Relaxed structures: AuSn with Pb on 2 of 10 Sn sites

The cell and atoms relaxed within their starting symmetry. The learned potential PET-MAD chose the sites of any additives.

The crystal (Au10Pb2Sn8), relaxed in r2SCAN:
{"group": "C2/c", "cell": {"a": 17.311, "b": 7.622, "c": 7.121, "beta": 92.62}, "sites": [["Au", "4c", 0.25, 0.25, 0], ["Au", "8f", 0.0526, 0.2626, 0.6059], ["Au", "8f", 0.1559, 0.2607, 0.3113], ["Pb", "4e", 0, 0.0855, 0.25], ["Sn", "8f", 0.1006, 0.4125, 0.9579], ["Sn", "8f", 0.1963, 0.077, 0.6544]]}
